Relaxed structures: P21/c Ag2SiS3(001) on Fm-3m CaS(100)

2 cells of Ag2SiS3(001) on 5 of CaS(100), with [1-10] along [01-3]; the film is strained by −3.5% and −3.9% in the plane and +5.1% along its normal. The learned potential PET-MAD placed the film on the substrate, for up to three pairs of terminations. DFT then relaxed up to 6 Å on each side of the interface, with the rest of the substrate held and the rest of the film rigid, and the same atoms of each slab alone.

The interface (32 Ag, 35 Ca, 83 S and 16 Si atoms), relaxed in r2SCAN+rVV10:
166
Lattice="4.0193 8.0386 0 -8.0386 4.0193 0 0 0 56" pbc="T T F"
S -2.006 2.008 6.989
S -6.026 6.027 6.989
S -2.006 6.027 6.989
S 2.013 6.027 6.989
S -2.006 10.046 6.989
Ca -4.016 4.017 7.07
Ca 0.003 4.017 7.07
Ca -4.016 8.036 7.07
Ca 0.003 8.036 7.07
Ca -4.016 12.055 7.07
Ca -2.007 2.009 9.829
Ca -6.027 6.028 9.829
Ca -2.007 6.028 9.829
Ca 2.012 6.028 9.829
Ca -2.007 10.047 9.829
S 0 -0.001 9.863
S -4.019 4.019 9.863
S 0 4.019 9.863
S -4.019 8.038 9.863
S 0 8.038 9.863
Ca 0 0 12.686
S -2.01 2.01 12.686
Ca -4.019 4.019 12.686
Ca 0 4.019 12.686
S -6.029 6.029 12.686
S -2.01 6.029 12.686
S 2.01 6.029 12.686
Ca -4.019 8.039 12.686
Ca 0 8.039 12.686
S -2.01 10.048 12.686
S 0 0 15.528
Ca -2.01 2.01 15.528
S -4.019 4.019 15.528
S 0 4.019 15.528
Ca -6.029 6.029 15.528
Ca -2.01 6.029 15.528
Ca 2.01 6.029 15.528
S -4.019 8.039 15.528
S 0 8.039 15.528
Ca -2.01 10.048 15.528
Ca 0 0 18.37
S -2.01 2.01 18.37
Ca -4.019 4.019 18.37
Ca 0 4.019 18.37
S -6.029 6.029 18.37
S -2.01 6.029 18.37
S 2.01 6.029 18.37
Ca -4.019 8.039 18.37
Ca 0 8.039 18.37
S -2.01 10.048 18.37
Ca -2.006 2.012 21.187
S -4.001 4.023 21.207
S -0.004 4.009 21.232
Ca -6.03 6.021 21.188
Ca -1.993 6.033 21.209
Ca 1.999 6.022 21.219
S -4.014 8.035 21.214
S 4.008 8.041 21.201
S -0.001 8.051 21.214
Ca -2.012 10.062 21.172
S -2.009 10.071 23.947
S -2.019 2.024 24.018
Ca -3.987 4.031 24.038
S -5.995 5.982 23.971
S 1.998 6.018 24.022
Ca 0.014 8.026 24.048
Ca 3.958 8.007 24.038
Ca -4.05 8.063 24.022
Ca 0.056 4.036 24.134
S -1.982 6.073 24.053
Ag -2.391 10.588 26.391
Ag -2.183 1.608 26.454
Ag -5.86 5.512 26.547
Ag -1.826 6.485 26.703
S 0.248 3.092 26.888
S -3.525 4.724 26.96
S -0.846 8.701 27.048
S 3.635 7.803 27.075
S -4.605 8.41 27.823
Si 1.319 4.026 28.377
S 0.736 6.086 28.398
Si 2.858 6.418 28.438
Si -3.475 3.929 28.927
S -2.467 2.01 29.032
Si -0.511 9.381 29.045
S -5.473 3.27 29.289
Ag -3.13 7.377 29.473
Ag 0.186 1.058 30.127
S 1.363 3.125 30.297
S -2.641 5.104 30.412
S 3.312 6.859 30.463
S -1.013 8.188 30.653
Ag -0.738 3.799 31.69
Ag -2.748 9.828 31.69
Ag -4.752 5.745 31.753
Ag 1.277 7.755 31.753
S -2.002 1.932 32.952
S -5.648 3.724 32.985
S 0.381 5.733 32.985
S -4.012 7.961 32.952
Ag 1.629 3.637 33.46
Ag -0.381 9.666 33.46
S -2.662 5.147 34.414
S 3.367 7.157 34.414
Si -1.209 1.181 34.739
Si -3.218 7.209 34.739
Si -6.713 3.952 34.77
Si -0.684 5.961 34.77
S 0.769 1.995 35.093
S -1.241 8.024 35.093
Ag -3.518 3.51 36.049
Ag 2.511 5.52 36.049
S -2.274 1.411 36.522
S -4.284 7.44 36.522
S -5.917 3.205 36.557
S 0.112 5.215 36.557
Ag -1.159 3.346 37.818
Ag -5.187 5.42 37.754
Ag 0.842 7.43 37.754
Ag -3.168 9.375 37.818
S 0.79 2.272 39.038
S -3.062 4.681 39.016
S 2.966 6.691 39.016
S -1.22 8.301 39.038
Ag -6.982 3.872 39.513
Ag -0.953 5.882 39.513
S -2.448 1.639 40.476
S -4.458 7.668 40.476
Si 1.524 3.082 40.82
Si -3.273 3.618 40.807
Si 2.756 5.627 40.807
Si -0.485 9.111 40.82
S -5.33 3.049 41.154
S 0.699 5.059 41.154
Ag -0.802 0.814 42.119
Ag -2.812 6.843 42.119
S -2.541 4.422 42.592
S -6.726 6.031 42.608
S -0.697 8.041 42.608
S -4.551 10.451 42.592
Ag -0.59 3.352 43.812
Ag -2.599 9.381 43.812
Ag -4.603 5.299 43.875
Ag 1.426 7.309 43.875
S -5.482 3.253 45.088
S 0.547 5.262 45.088
S -1.821 1.481 45.163
S -3.83 7.51 45.163
Ag -6.249 7.173 45.481
Ag -0.22 9.183 45.481
S -2.504 4.689 46.549
S -4.513 10.718 46.549
Si -0.999 0.727 46.947
Si -6.537 3.434 46.889
Si -0.508 5.444 46.889
Si -3.009 6.756 46.947
S -7.041 5.541 47.146
S -1.012 7.55 47.146
Ag -3.382 2.782 47.959
Ag -5.392 8.811 47.959
S 0.249 4.721 48.704
S -1.761 10.75 48.704
S -1.854 1.049 48.831
S -3.864 7.078 48.831
Ag -4.941 4.966 49.013
Ag 1.088 6.976 49.013

The strained slab of P21/c Ag2SiS3(001) alone (32 Ag, 48 S and 16 Si atoms), relaxed in r2SCAN+rVV10:
96
Lattice="4.0193 8.0386 0 -8.0386 4.0193 0 0 0 35.84" pbc="T T F"
Ag -1.216 3.917 6.661
Ag -3.225 9.947 6.661
S 0.903 2.846 6.875
S -1.107 8.875 6.875
S -3.244 5.228 7.021
S 2.785 7.238 7.021
Ag -7.267 4.557 7.738
Ag -1.239 6.567 7.737
S -2.546 2.182 8.547
S -4.555 8.212 8.546
Si 1.405 3.614 8.76
Si -3.392 4.173 8.827
Si 2.637 6.183 8.826
Si -0.604 9.643 8.761
S -5.447 3.572 9.173
S 0.582 5.582 9.172
Ag -0.937 1.353 10.206
Ag -2.948 7.382 10.204
S 1.208 2.524 10.553
S -2.654 4.949 10.628
S 3.375 6.958 10.628
S -0.802 8.552 10.553
Ag -0.717 3.84 11.825
Ag -2.727 9.869 11.825
Ag -4.73 5.787 11.887
Ag 1.299 7.796 11.887
S -1.981 1.973 13.087
S -5.627 3.765 13.12
S 0.402 5.775 13.12
S -3.99 8.002 13.087
Ag 1.65 3.678 13.594
Ag -0.36 9.707 13.594
S -2.641 5.189 14.548
S 3.388 7.199 14.548
Si -1.187 1.222 14.874
Si -6.691 3.993 14.904
Si -0.662 6.003 14.904
Si -3.197 7.251 14.874
S 0.79 2.037 15.228
S -1.219 8.066 15.228
Ag -3.497 3.552 16.184
Ag 2.532 5.561 16.184
S -2.253 1.453 16.657
S -5.896 3.247 16.692
S 0.133 5.256 16.692
S -4.263 7.482 16.657
Ag -5.166 5.462 17.889
Ag 0.863 7.471 17.889
Ag -1.137 3.387 17.952
Ag -3.147 9.416 17.952
S 0.811 2.313 19.173
S -3.041 4.723 19.151
S 2.988 6.732 19.151
S -1.199 8.342 19.173
Ag -6.961 3.913 19.648
Ag -0.932 5.923 19.648
S -2.427 1.681 20.611
S -4.437 7.71 20.611
Si -3.251 3.659 20.942
Si 2.778 5.669 20.942
Si 1.546 3.123 20.954
Si -0.464 9.152 20.954
S -5.309 3.091 21.288
S 0.72 5.1 21.288
Ag -0.781 0.855 22.254
Ag -2.79 6.884 22.254
S -2.52 4.463 22.727
S -6.705 6.073 22.742
S -0.676 8.082 22.742
S -4.529 10.493 22.727
Ag -0.568 3.394 23.947
Ag -2.578 9.423 23.947
Ag -4.582 5.34 24.009
Ag 1.447 7.35 24.009
S -5.46 3.294 25.222
S 0.568 5.304 25.222
S -1.8 1.523 25.297
S -3.809 7.552 25.297
Ag -6.228 7.214 25.615
Ag -0.199 9.224 25.615
S -2.482 4.731 26.684
S -4.492 10.759 26.684
Si -6.516 3.475 27.024
Si -0.487 5.485 27.024
Si -0.978 0.768 27.082
Si -2.988 6.797 27.082
S -7.02 5.582 27.281
S -0.991 7.592 27.281
Ag -3.361 2.824 28.094
Ag -5.37 8.853 28.094
S 0.27 4.763 28.839
S -1.74 10.792 28.839
S -1.833 1.09 28.966
S -3.843 7.119 28.966
Ag -4.92 5.008 29.147
Ag 1.109 7.018 29.147

The interface (32 Ag, 35 Ca, 83 S and 16 Si atoms), relaxed in r2SCAN+rVV10:
166
Lattice="4.0193 8.0386 0 -8.0386 4.0193 0 0 0 56" pbc="T T F"
S -2.006 2.008 6.996
S -6.026 6.027 6.996
S -2.006 6.027 6.996
S 2.013 6.027 6.996
S -2.006 10.046 6.996
Ca -4.016 4.017 7.078
Ca 0.003 4.017 7.078
Ca -4.016 8.036 7.078
Ca 0.003 8.036 7.078
Ca -4.016 12.055 7.078
Ca -2.007 2.009 9.836
Ca -6.027 6.028 9.836
Ca -2.007 6.028 9.836
Ca 2.012 6.028 9.836
Ca -2.007 10.047 9.836
S 0 -0.001 9.871
S -4.019 4.019 9.871
S 0 4.019 9.871
S -4.019 8.038 9.871
S 0 8.038 9.871
Ca 0 0 12.694
S -2.01 2.01 12.694
Ca -4.019 4.019 12.694
Ca 0 4.019 12.694
S -6.029 6.029 12.694
S -2.01 6.029 12.694
S 2.01 6.029 12.694
Ca -4.019 8.039 12.694
Ca 0 8.039 12.694
S -2.01 10.048 12.694
S 0 0 15.536
Ca -2.01 2.01 15.536
S -4.019 4.019 15.536
S 0 4.019 15.536
Ca -6.029 6.029 15.536
Ca -2.01 6.029 15.536
Ca 2.01 6.029 15.536
S -4.019 8.039 15.536
S 0 8.039 15.536
Ca -2.01 10.048 15.536
Ca 0 0 18.378
S -2.01 2.01 18.378
Ca -4.019 4.019 18.378
Ca 0 4.019 18.378
S -6.029 6.029 18.378
S -2.01 6.029 18.378
S 2.01 6.029 18.378
Ca -4.019 8.039 18.378
Ca 0 8.039 18.378
S -2.01 10.048 18.378
Ca -2.013 2.007 21.195
S -4.007 4.017 21.208
S 0.001 4.007 21.222
Ca -6.026 6.016 21.177
Ca -1.997 6.038 21.227
Ca 1.993 6.027 21.218
S -4.024 8.044 21.221
S 4.002 8.036 21.215
S 0.005 8.051 21.244
Ca -2.007 10.057 21.198
S -6.028 6.006 23.946
S -2 1.996 24.028
Ca -3.956 4.054 24.041
S -1.996 6.044 24.03
Ca -3.989 8.016 24.026
Ca 3.989 8.029 24.046
S -2.04 10.097 23.989
Ca -0.013 4.034 24.059
S 1.984 5.989 24.061
Ca -0.055 8.026 24.154
Ag -5.627 5.503 26.387
Ag -1.852 2.385 26.468
Ag -2.175 10.574 26.566
Ag 1.838 5.579 26.718
S -0.252 8.973 26.932
S 0.854 3.365 27.027
S 3.522 7.343 26.972
S -3.625 4.261 27.072
S -3.42 7.663 27.852
S -0.733 5.962 28.423
Si -1.31 8.026 28.422
Si -2.854 5.627 28.452
Si 3.491 8.154 28.933
S -1.531 2.035 29.046
Si 0.535 2.691 29.027
S -6.564 4.782 29.272
Ag -4.873 8.734 29.484
Ag -4.31 2.932 30.243
S 2.668 6.981 30.43
S -1.36 8.844 30.377
S -3.332 5.143 30.471
S 1.064 3.87 30.63
Ag -1.127 4.476 31.685
Ag -5.2 6.452 31.747
Ag 0.829 8.462 31.747
Ag -3.136 10.504 31.685
S -1.862 2.344 32.947
S -3.872 8.373 32.947
S -6.28 4.522 32.98
S -0.251 6.532 32.98
Ag -2.677 6.272 33.454
Ag 3.352 8.282 33.454
S 1.107 3.746 34.408
S -0.903 9.774 34.408
Si -2.939 2.528 34.734
Si -4.949 8.557 34.734
Si -5.458 3.807 34.764
Si 0.571 5.817 34.764
S -3.474 4.599 35.088
S 2.555 6.609 35.088
Ag 0.311 2.079 36.044
Ag -1.699 8.108 36.044
S -2.115 1.814 36.517
S -4.125 7.843 36.517
S -6.533 3.996 36.552
S -0.504 6.005 36.552
Ag -5.199 5.909 37.749
Ag 0.83 7.918 37.749
Ag -1.237 3.868 37.812
Ag -3.247 9.897 37.812
S 0.974 3.146 39.011
S -3.265 4.782 39.033
S 2.764 6.792 39.033
S -1.036 9.175 39.011
Ag -5.361 3.544 39.508
Ag 0.668 5.553 39.508
S -1.828 1.812 40.471
S -3.838 7.841 40.471
Si 0.249 2.339 40.802
Si -3.058 5.855 40.815
Si 2.971 7.865 40.815
Si -1.761 8.368 40.802
S -7.01 4.372 41.148
S -0.981 6.381 41.148
Ag -3.477 2.634 42.114
Ag -5.486 8.662 42.114
S 0.454 3.408 42.587
S -3.787 5.044 42.602
S 2.242 7.054 42.602
S -1.556 9.436 42.587
Ag -1.573 4.327 43.807
Ag -3.583 10.356 43.807
Ag -5.647 6.303 43.87
Ag 0.382 8.313 43.87
S -2.334 2.197 45.076
S -4.344 8.226 45.076
S -6.748 4.388 45.154
S -0.719 6.397 45.154
Ag -3.157 6.102 45.478
Ag 2.872 8.111 45.478
S 0.626 3.603 46.536
S -1.384 9.632 46.536
Si -3.414 2.363 46.867
Si -5.927 3.657 46.947
Si 0.101 5.667 46.947
Si -5.424 8.392 46.867
S -3.93 4.46 47.142
S 2.099 6.47 47.142
Ag -0.237 1.694 47.948
Ag -2.247 7.723 47.948
S -2.64 1.618 48.666
S -4.65 7.647 48.666
S -6.765 3.969 48.841
S -0.736 5.979 48.841
Ag -1.817 3.871 49.002
Ag -3.827 9.9 49.002

The strained slab of P21/c Ag2SiS3(001) alone (32 Ag, 48 S and 16 Si atoms), relaxed in r2SCAN+rVV10:
96
Lattice="4.0193 8.0386 0 -8.0386 4.0193 0 0 0 35.84" pbc="T T F"
Ag -4.745 6.195 6.665
Ag 1.283 8.202 6.665
S 1.179 3.25 6.872
S -0.832 9.278 6.873
S -2.72 4.887 7.042
S 3.308 6.895 7.041
Ag -4.731 3.546 7.744
Ag 1.297 5.556 7.747
S -1.404 1.917 8.546
S -3.415 7.947 8.549
Si 0.677 2.49 8.761
Si -2.575 5.957 8.839
Si 3.455 7.966 8.837
Si -1.334 8.519 8.763
S -6.548 4.536 9.179
S -0.519 6.546 9.182
Ag -3.006 2.752 10.205
Ag -5.018 8.782 10.208
S 0.883 3.559 10.559
S -3.346 5.171 10.629
S 2.684 7.182 10.628
S -1.126 9.59 10.56
Ag -1.148 4.442 11.825
Ag -3.158 10.471 11.825
Ag -5.222 6.419 11.887
Ag 0.807 8.429 11.887
S -1.884 2.311 13.087
S -6.301 4.489 13.12
S -0.272 6.499 13.12
S -3.893 8.34 13.087
Ag -2.698 6.239 13.594
Ag 3.331 8.249 13.594
S 1.085 3.713 14.548
S -0.925 9.741 14.548
Si -2.961 2.495 14.874
Si -5.48 3.774 14.904
Si 0.549 5.784 14.904
Si -4.971 8.524 14.874
S -3.495 4.566 15.228
S 2.534 6.576 15.228
Ag 0.289 2.046 16.184
Ag -1.721 8.075 16.184
S -2.137 1.782 16.657
S -6.554 3.963 16.692
S -0.525 5.972 16.692
S -4.146 7.81 16.657
Ag -5.221 5.875 17.889
Ag 0.808 7.885 17.889
Ag -1.259 3.835 17.952
Ag -3.268 9.864 17.952
S 0.952 3.113 19.151
S -3.287 4.749 19.173
S 2.742 6.759 19.173
S -1.058 9.142 19.151
Ag -5.382 3.511 19.648
Ag 0.647 5.52 19.648
S -1.85 1.779 20.611
S -3.86 7.808 20.611
Si 0.227 2.306 20.942
Si -1.783 8.335 20.942
Si -3.08 5.822 20.954
Si 2.949 7.832 20.954
S -7.032 4.339 21.288
S -1.003 6.348 21.288
Ag -3.498 2.601 22.254
Ag -5.508 8.63 22.254
S 0.432 3.375 22.727
S -3.809 5.011 22.742
S 2.22 7.021 22.742
S -1.578 9.403 22.727
Ag -1.595 4.294 23.947
Ag -3.604 10.323 23.947
Ag -5.668 6.27 24.01
Ag 0.361 8.28 24.01
S -2.356 2.164 25.216
S -4.366 8.193 25.216
S -6.77 4.355 25.294
S -0.741 6.364 25.294
Ag -3.178 6.069 25.618
Ag 2.851 8.078 25.618
S 0.604 3.57 26.676
S -1.405 9.599 26.676
Si -3.436 2.33 27.007
Si -5.445 8.359 27.007
Si -5.949 3.624 27.087
Si 0.08 5.634 27.087
S -3.952 4.427 27.282
S 2.077 6.437 27.282
Ag -0.259 1.661 28.088
Ag -2.269 7.69 28.088
S -2.662 1.585 28.806
S -4.672 7.614 28.806
S -6.786 3.936 28.981
S -0.757 5.946 28.981
Ag -1.839 3.838 29.142
Ag -3.848 9.867 29.142
